Relaxed structures from a DFT study of these cases:
- interstitial O in TiAl (P4/mmm)
- a neutral Al vacancy in TiAl (P4/mmm)
- O trapped at a vacancy of Al in TiAl (P4/mmm)
- a neutral Ti vacancy in TiAl (P4/mmm)
- O trapped at a vacancy of Ti in TiAl (P4/mmm)
- O migration by the interstitial mechanism in TiAl (P4/mmm)

They can include metastable forms, forms that only their symmetry keeps from distorting, and reference structures, such as a clean host or a free molecule. Many lattices were held, and may come from another functional. Learned potentials proposed many of the starting structures, and made any amorphous part.

A supercell (48 Al, 1 O and 48 Ti atoms), relaxed in r2SCAN:
97
Lattice="0 11.2465 0 -11.2465 0 0 5.6233 5.6233 12.194" pbc="T T T"
Ti -8.411 2.836 0.002
Ti -0.025 2.837 -0.001
Ti -2.811 5.622 0
Ti -5.625 8.436 -0.001
Ti -8.411 11.223 -0.001
Ti -0.025 11.222 0.001
O -9.842 1.406 0.453
Al -4.218 1.405 2.035
Al -7.025 4.222 2.034
Al -4.218 4.218 2.032
Al -1.41 4.221 2.035
Al -9.841 7.029 2.035
Al -7.028 7.029 2.032
Al -4.218 7.029 2.029
Al -1.407 7.03 2.032
Al -7.026 9.837 2.035
Al -4.217 9.839 2.032
Al -1.41 9.836 2.034
Al -6.986 1.406 2.066
Al -1.449 1.405 2.066
Al -9.84 4.261 2.066
Al -9.841 9.797 2.066
Al -9.841 1.404 2.269
Ti -8.419 2.828 4.049
Ti -5.613 2.814 4.074
Ti -2.824 2.813 4.073
Ti -0.017 2.828 4.05
Ti -8.433 5.634 4.073
Ti -5.626 5.621 4.072
Ti -2.812 5.622 4.07
Ti -0.004 5.635 4.073
Ti -8.433 8.423 4.073
Ti -5.625 8.435 4.07
Ti -2.811 8.436 4.071
Ti -0.004 8.424 4.074
Ti -8.418 11.23 4.052
Ti -5.612 11.243 4.073
Ti -2.823 11.242 4.074
Ti -0.016 11.23 4.05
Al -7.033 4.214 6.098
Al -4.219 4.212 6.092
Al -1.404 4.215 6.097
Al 1.406 4.216 6.097
Al -7.035 7.028 6.092
Al -4.218 7.029 6.086
Al -1.401 7.03 6.092
Al 1.405 7.029 6.102
Al -7.031 9.842 6.097
Al -4.217 9.845 6.092
Al -1.403 9.844 6.098
Al 1.405 9.842 6.098
Al -7.03 12.653 6.098
Al -4.217 12.652 6.102
Al -1.405 12.652 6.097
Al 1.406 12.653 6.094
Ti -5.63 5.617 8.082
Ti -2.807 5.619 8.084
Ti -0.001 5.624 8.126
Ti 2.812 5.624 8.126
Ti -5.628 8.439 8.085
Ti -2.806 8.441 8.083
Ti 0 8.435 8.126
Ti 2.812 8.435 8.126
Ti -5.622 11.246 8.126
Ti -2.811 11.246 8.126
Ti 0.001 11.248 8.133
Ti 2.812 11.247 8.131
Ti -5.623 14.059 8.126
Ti -2.812 14.059 8.126
Ti 0 14.059 8.131
Ti 2.811 14.058 8.133
Al -4.218 7.028 10.011
Al -1.429 7.029 10.164
Al 1.405 7.029 10.157
Al 4.239 7.028 10.164
Al -4.217 9.818 10.164
Al -1.405 9.842 10.158
Al 1.406 9.842 10.158
Al 4.217 9.841 10.157
Al -4.218 12.652 10.157
Al -1.404 12.652 10.158
Al 1.406 12.652 10.161
Al 4.215 12.652 10.158
Al -4.218 15.486 10.163
Al -1.406 15.464 10.157
Al 1.405 15.461 10.158
Al 4.215 15.462 10.158
Ti 0.007 5.625 12.187
Ti 2.803 5.624 12.187
Ti 0.007 8.433 12.187
Ti 2.803 8.432 12.188
Ti 0 11.247 12.191
Ti -5.622 11.254 12.188
Ti -2.813 11.255 12.187
Ti -5.622 14.051 12.187
Ti -2.814 14.051 12.188
Ti 2.81 14.057 12.192

A supercell (48 Al, 1 O and 48 Ti atoms), relaxed in r2SCAN:
97
Lattice="0 11.2465 0 -11.2465 0 0 5.6233 5.6233 12.194" pbc="T T T"
Ti -5.65 2.812 0.027
Ti -2.804 2.81 0.026
Ti 0.026 2.81 0.148
Ti -8.481 2.811 0.152
Al -9.846 1.042 2.033
Al -6.992 1.324 2.033
Al -1.461 1.323 2.032
Al -4.226 1.394 2.032
Al -4.226 4.228 2.033
Al -6.991 4.299 2.033
Al -1.46 4.297 2.032
Al -9.851 4.579 2.033
Al -4.227 7.039 2.033
Al -1.418 7.05 2.033
Al -9.849 7.129 2.033
Al -7.035 7.051 2.033
Al -9.849 9.739 2.033
Al -7.035 9.818 2.033
Al -4.226 9.83 2.032
Al -1.418 9.817 2.032
O -9.85 2.811 2.054
Ti -8.48 2.811 3.916
Ti 0.028 2.81 3.914
Ti -5.648 2.812 4.038
Ti -2.804 2.81 4.037
Ti -5.616 5.642 4.075
Ti -2.838 5.639 4.074
Ti -8.425 5.658 4.082
Ti -0.029 5.657 4.083
Ti -8.435 8.434 4.123
Ti -5.63 8.435 4.092
Ti -2.823 8.433 4.092
Ti -0.017 8.435 4.123
Ti -8.424 11.211 4.084
Ti -5.614 11.228 4.074
Ti -2.837 11.227 4.074
Ti -0.028 11.211 4.081
Al -7.049 4.199 6.077
Al -4.226 4.209 6.093
Al -1.404 4.198 6.076
Al 1.397 4.191 6.058
Al -7.028 7.025 6.115
Al -4.226 7.024 6.113
Al -1.424 7.025 6.114
Al 1.397 7.026 6.114
Al -7.028 9.844 6.114
Al -4.226 9.845 6.113
Al -1.424 9.844 6.114
Al 1.397 9.843 6.114
Al -7.048 12.671 6.077
Al -4.225 12.66 6.093
Al -1.404 12.67 6.076
Al 1.397 12.678 6.058
Ti -5.631 5.628 8.142
Ti -2.821 5.628 8.143
Ti -0.008 5.618 8.116
Ti 2.803 5.618 8.117
Ti -5.623 8.434 8.118
Ti -2.829 8.435 8.117
Ti -0.016 8.434 8.129
Ti 2.81 8.435 8.129
Ti -5.631 11.241 8.143
Ti -2.821 11.241 8.142
Ti -0.008 11.252 8.116
Ti 2.802 11.252 8.116
Ti -5.639 14.057 8.13
Ti -2.813 14.058 8.13
Ti 0 14.058 8.142
Ti 2.794 14.058 8.141
Al -4.226 12.648 10.146
Al -1.405 12.648 10.145
Al 1.396 12.647 10.147
Al 4.199 12.648 10.145
Al -4.227 15.466 10.146
Al -1.405 15.467 10.145
Al 1.397 15.468 10.147
Al 4.199 15.466 10.145
Al -1.426 7.048 10.183
Al 1.397 7.036 10.166
Al 4.22 7.046 10.183
Al -4.226 7.055 10.201
Al -4.226 9.814 10.201
Al -1.426 9.822 10.182
Al 1.396 9.832 10.166
Al 4.219 9.821 10.183
Ti -5.641 14.057 12.137
Ti -2.813 14.057 12.137
Ti -2.802 11.279 12.179
Ti 0.007 11.265 12.184
Ti 2.786 11.263 12.185
Ti 5.595 11.279 12.176
Ti -0.007 14.058 12.168
Ti 2.8 14.057 12.168
Ti -2.801 16.836 12.177
Ti 5.596 16.835 12.178
Ti 0.008 16.852 12.185
Ti 2.787 16.85 12.184

A supercell (47 Al, 1 O and 48 Ti atoms), relaxed in r2SCAN:
96
Lattice="0 11.2465 0 -11.2465 0 0 5.6233 5.6233 12.194" pbc="T T T"
Ti -8.438 2.812 0.005
Ti -5.624 5.64 0.01
Ti -2.822 5.635 0.002
Ti 0.001 5.62 0.005
Ti -8.419 8.434 0.01
Ti -5.623 8.435 0
Ti -2.815 8.424 0.005
Ti -8.424 11.237 0.003
Ti -5.634 11.243 0.005
Ti -2.821 11.238 0.001
Ti -2.819 2.796 0.07
Ti -0.018 2.794 0.076
Ti -0.015 11.239 0.07
Al -7.026 1.406 2.032
Al -4.262 1.447 2.016
Al -9.829 4.229 2.031
Al -7.03 4.227 2.026
Al -4.234 4.23 2.037
Al -9.831 7.027 2.026
Al -7.023 7.035 2.036
Al -4.212 7.048 2.038
Al -1.405 7.032 2.032
Al -9.828 9.824 2.037
Al -7.011 9.846 2.038
Al -1.365 9.796 2.016
Al -4.188 9.87 2.044
Ti -1.468 1.344 2.099
Al -9.858 1.39 2.052
Al -1.422 4.2 2.052
Ti 0.045 2.857 4.049
Ti -8.419 2.824 4.057
Ti -5.66 2.823 4.067
Ti -2.87 2.825 4.078
Ti -8.432 5.626 4.066
Ti -5.633 5.632 4.065
Ti 0.012 5.639 4.057
Ti -2.819 5.657 4.061
Ti -8.426 8.425 4.065
Ti -5.609 8.449 4.062
Ti 0.011 8.398 4.067
Ti -2.802 8.479 4.061
Ti -8.401 11.24 4.061
Ti 0.013 11.189 4.078
Ti -5.58 11.255 4.061
O -1.469 12.592 4.203
Al -7.032 4.223 6.102
Al -4.231 4.229 6.093
Al -1.412 4.247 6.087
Al 1.414 4.226 6.091
Al -7.025 7.033 6.092
Al -4.21 7.048 6.09
Al -1.408 7.031 6.099
Al 1.412 7.026 6.102
Al -7.01 9.848 6.09
Al -1.391 9.786 6.107
Al 1.417 9.827 6.092
Al -4.204 9.854 6.083
Al -7.027 12.65 6.099
Al -1.458 12.601 6.11
Al 1.435 12.646 6.087
Al -4.273 12.667 6.107
Ti -0.021 11.244 8.049
Ti -2.814 14.038 8.049
Ti -5.624 5.636 8.116
Ti -2.818 5.621 8.126
Ti 0.002 5.613 8.125
Ti 2.818 5.63 8.137
Ti -5.628 8.43 8.124
Ti -2.819 8.44 8.124
Ti 2.825 8.434 8.116
Ti -5.619 11.239 8.124
Ti -2.82 11.238 8.129
Ti 2.809 11.24 8.126
Ti -0.005 14.053 8.065
Ti 2.801 14.06 8.126
Ti 0.015 8.424 8.154
Ti -5.634 14.073 8.153
Al 1.391 12.649 10.145
Al -1.402 12.657 10.141
Al -1.409 15.449 10.145
Al -4.228 7.024 10.172
Al -1.416 7.021 10.155
Al 1.409 7.03 10.165
Al 4.22 7.031 10.182
Al -4.228 9.83 10.168
Al 1.407 9.849 10.158
Al 4.213 9.83 10.173
Al -1.41 9.852 10.15
Al -4.206 12.648 10.15
Al 4.21 12.642 10.155
Al -4.21 15.465 10.158
Al 1.397 15.455 10.153
Al 4.218 15.467 10.165
Ti -0.027 8.456 12.162
Ti -2.804 11.254 12.181
Ti -5.602 14.031 12.163

A supercell (47 Al, 1 O and 48 Ti atoms), relaxed in r2SCAN:
96
Lattice="0 11.2465 0 -11.2465 0 0 5.6233 5.6233 12.194" pbc="T T T"
Ti -2.814 2.815 0.023
Ti 0.006 2.817 0.023
Ti -8.433 5.625 0.01
Ti -5.625 5.625 0.011
Ti -8.433 8.432 0.011
Ti -5.625 8.432 0.01
Ti -2.817 11.241 0.023
Ti 0.003 11.244 0.024
Al -9.825 1.406 2.034
Al -7.029 1.405 2.026
Al -4.232 1.405 2.034
Al -9.834 4.223 2.026
Al -7.029 4.216 2.025
Al -4.222 4.222 2.026
Al -1.405 4.232 2.034
Al -9.842 7.029 2.026
Al -7.029 7.029 2.029
Al -4.216 7.029 2.025
Al -1.406 7.029 2.026
Al -9.836 9.836 2.026
Al -7.029 9.841 2.025
Al -4.224 9.834 2.026
Al -1.406 9.825 2.034
Ti -2.851 2.85 4.025
Ti 0.039 2.85 4.026
Ti -8.433 5.624 4.049
Ti -5.625 5.624 4.049
Ti -8.434 8.433 4.049
Ti -5.626 8.432 4.049
Ti -2.852 11.207 4.026
Ti 0.039 11.207 4.026
Ti -8.415 2.815 4.064
Ti -5.642 2.814 4.064
Ti -2.816 5.642 4.064
Ti 0.004 5.643 4.064
Ti -2.817 8.415 4.064
Ti 0.003 8.416 4.064
Ti -8.416 11.242 4.064
Ti -5.643 11.241 4.064
O -1.406 12.651 4.263
Al -7.03 4.226 6.102
Al -4.226 4.225 6.094
Al -1.406 4.248 6.097
Al 1.415 4.226 6.095
Al -7.029 7.029 6.097
Al -4.227 7.029 6.102
Al -1.406 7.029 6.101
Al 1.415 7.028 6.101
Al -7.028 9.831 6.102
Al -4.227 9.831 6.095
Al -1.406 9.809 6.097
Al 1.414 9.832 6.094
Al -7.029 12.652 6.101
Al -4.249 12.652 6.097
Al 1.437 12.652 6.097
Al -1.406 12.652 6.177
Ti -2.816 5.626 8.133
Ti 0.005 5.625 8.134
Ti -2.816 8.433 8.134
Ti 0.006 8.432 8.133
Ti -5.625 11.242 8.134
Ti -2.813 11.245 8.083
Ti 0.002 11.244 8.083
Ti 2.814 11.241 8.133
Ti -5.625 14.063 8.133
Ti -2.814 14.06 8.083
Ti 0.002 14.059 8.083
Ti 2.814 14.063 8.134
Ti -5.629 5.629 8.156
Ti 2.817 5.628 8.157
Ti -5.628 8.429 8.157
Ti 2.818 8.429 8.156
Al -1.406 12.651 10.149
Al -4.219 7.029 10.177
Al -1.406 7.028 10.161
Al 1.408 7.028 10.177
Al 4.218 7.029 10.208
Al -4.216 9.842 10.165
Al -1.406 9.849 10.154
Al 1.405 9.84 10.165
Al 4.218 9.838 10.177
Al -4.209 12.652 10.154
Al 1.397 12.652 10.154
Al 4.217 12.652 10.161
Al -4.217 15.463 10.165
Al -1.406 15.454 10.154
Al 1.404 15.462 10.165
Al 4.217 15.466 10.177
Ti -2.809 5.619 12.183
Ti -0.004 5.619 12.183
Ti -2.807 8.438 12.183
Ti -0.003 8.438 12.183
Ti 2.808 11.249 12.184
Ti -5.619 11.251 12.183
Ti -5.62 14.055 12.184
Ti 2.808 14.054 12.183

A supercell (48 Al, 1 O and 47 Ti atoms), relaxed in r2SCAN:
96
Lattice="0 11.2465 0 -11.2465 0 0 5.6233 5.6233 12.194" pbc="T T T"
Ti -2.776 0.001 -0.001
O -9.909 1.337 0.001
Ti -5.608 2.825 -0.001
Ti -2.829 2.817 -0.001
Ti -0.045 2.833 -0.001
Ti -8.383 2.863 -0.001
Ti -8.422 5.638 -0.001
Ti -5.619 5.627 0
Ti -2.82 5.628 -0.001
Ti -0.005 5.649 -0.001
Ti -8.43 8.417 -0.001
Ti -5.618 8.426 -0.001
Ti -2.805 8.441 -0.001
Ti -11.245 8.47 -0.001
Ti -8.413 11.201 0
Ti -5.597 11.241 -0.001
Al -9.888 1.358 2.021
Al -7.008 1.4 2.011
Al -4.213 1.405 2.031
Al -1.45 1.421 2.031
Al -9.846 4.239 2.011
Al -7.015 4.232 2.028
Al -4.217 4.222 2.037
Al -1.42 4.229 2.026
Al -9.841 7.033 2.03
Al -7.024 7.029 2.037
Al -4.214 7.032 2.031
Al -1.402 7.043 2.027
Al -9.826 9.796 2.031
Al -7.017 9.826 2.026
Al -4.203 9.844 2.027
Al -1.396 9.85 2.016
Ti -8.438 2.808 4.001
Ti 0.001 2.79 3.983
Ti -8.456 11.247 3.982
Ti -5.631 2.811 4.058
Ti -2.819 2.826 4.086
Ti -8.435 5.615 4.058
Ti -5.619 5.628 4.077
Ti -2.813 5.634 4.053
Ti -0.006 5.619 4.061
Ti -8.42 8.427 4.086
Ti -5.612 8.433 4.053
Ti -2.816 8.43 4.066
Ti -0.004 8.44 4.05
Ti -5.627 11.241 4.061
Ti -2.807 11.242 4.05
Ti -0.006 11.24 4.056
Al -7.036 4.21 6.091
Al -4.218 4.226 6.106
Al -1.401 4.222 6.096
Al 1.403 4.205 6.083
Al -7.021 7.028 6.106
Al -4.214 7.032 6.117
Al -1.418 7.026 6.11
Al 1.399 7.023 6.096
Al -7.025 9.845 6.096
Al -4.221 9.828 6.11
Al -1.413 9.833 6.102
Al 1.405 9.85 6.087
Al -7.041 12.649 6.083
Al -4.224 12.645 6.096
Al -1.397 12.652 6.087
Al 1.41 12.656 6.076
Ti -5.629 5.617 8.137
Ti -0.003 5.618 8.132
Ti 2.817 5.62 8.143
Ti -0.008 8.436 8.135
Ti 2.804 8.45 8.107
Ti -5.628 11.243 8.132
Ti -2.811 11.238 8.135
Ti 0.006 11.252 8.116
Ti 2.811 11.258 8.14
Ti -2.796 14.05 8.107
Ti -5.626 14.063 8.143
Ti 0.012 14.057 8.14
Ti 2.808 14.055 8.127
Ti -2.833 5.622 8.21
Ti -5.624 8.414 8.21
Ti -2.816 8.43 8.192
Al -4.266 6.981 10.173
Al -1.385 7.023 10.182
Al 1.409 7.028 10.162
Al 4.173 7.044 10.162
Al 1.406 9.846 10.156
Al -4.223 9.862 10.182
Al -1.391 9.855 10.165
Al 4.203 9.853 10.167
Al -4.218 12.656 10.162
Al -1.4 12.652 10.156
Al 1.409 12.655 10.162
Al 4.221 12.667 10.165
Al -4.203 15.419 10.162
Al -1.394 15.449 10.167
Al 1.42 15.467 10.165
Al 4.227 15.474 10.177

A supercell (48 Al, 1 O and 47 Ti atoms), relaxed in r2SCAN:
96
Lattice="0 11.2465 0 -11.2465 0 0 5.6233 5.6233 12.194" pbc="T T T"
Ti -11.227 2.757 0.024
Ti -2.817 2.816 0.028
Ti -8.424 5.623 0.013
Ti -5.624 5.623 0.008
Ti -8.422 8.421 0.012
Ti -5.625 8.422 0.013
Ti -0.001 8.517 -0.001
Ti -2.758 11.226 0.023
Al -0.025 11.271 0.072
Al -7.038 1.404 2.016
Al -4.222 1.392 2.022
Al -9.838 4.215 2.019
Al -7.026 4.216 2.03
Al -4.224 4.223 2.03
Al -1.393 4.221 2.022
Al -9.843 7.038 2.016
Al -7.028 7.027 2.033
Al -4.218 7.026 2.03
Al -1.406 7.038 2.016
Al -9.841 9.84 2.047
Al -7.039 9.842 2.016
Al -4.216 9.838 2.019
Al -9.826 1.419 2.053
Al -1.421 9.825 2.053
Ti 0.045 2.85 4.029
Ti -2.854 2.852 4.027
Ti -8.439 5.623 4.045
Ti 0.006 5.648 4.045
Ti -5.625 8.438 4.045
Ti -0.001 8.434 4.037
Ti -8.435 11.247 4.037
Ti -5.649 11.239 4.046
Ti -2.851 11.201 4.03
Ti -8.401 2.825 4.084
Ti -5.637 2.806 4.058
Ti -5.626 5.624 4.079
Ti -2.808 5.635 4.057
Ti -8.424 8.422 4.06
Ti -2.826 8.4 4.084
Ti 0.03 11.215 4.105
O -1.411 12.658 4.259
Al -7.034 4.219 6.102
Al -4.217 4.215 6.091
Al 1.411 4.235 6.1
Al -1.4 4.254 6.099
Al -7.036 7.035 6.098
Al -4.221 7.032 6.102
Al -1.398 7.022 6.103
Al 1.407 7.023 6.104
Al -7.025 9.838 6.104
Al -4.236 9.834 6.1
Al -1.408 9.803 6.101
Al 1.422 9.824 6.099
Al -7.024 12.643 6.104
Al -4.255 12.645 6.099
Al 1.442 12.654 6.101
Al -1.41 12.655 6.181
Ti -5.628 5.627 8.077
Ti -2.805 8.441 8.124
Ti 0.006 8.427 8.145
Ti 2.806 8.44 8.142
Ti -2.816 11.245 8.085
Ti 0.004 11.24 8.073
Ti 2.818 11.24 8.145
Ti -2.807 14.051 8.079
Ti 0 14.06 8.085
Ti 2.804 14.051 8.124
Ti -2.826 5.621 8.154
Ti 0.004 5.623 8.159
Ti 2.827 5.628 8.18
Ti -5.629 8.418 8.18
Ti -5.625 11.241 8.159
Ti -5.623 14.071 8.153
Al -4.218 7.03 10.159
Al -1.414 7.025 10.175
Al 1.417 7.023 10.192
Al 4.221 7.024 10.188
Al -4.213 9.838 10.174
Al -1.404 9.848 10.154
Al 1.41 9.835 10.168
Al 4.222 9.828 10.192
Al 1.396 12.649 10.154
Al -4.211 12.661 10.168
Al -1.408 12.652 10.15
Al 4.22 12.659 10.175
Al -4.224 15.468 10.152
Al -1.417 15.455 10.168
Al 1.407 15.458 10.174
Al 4.215 15.463 10.159
Ti -2.894 5.622 12.193
Ti 0.003 8.443 12.187
Ti -2.794 8.452 12.179
Ti 2.801 11.243 12.186
Ti -5.616 11.256 12.185
Ti 2.793 14.039 12.179
Ti -0.011 16.861 12.184
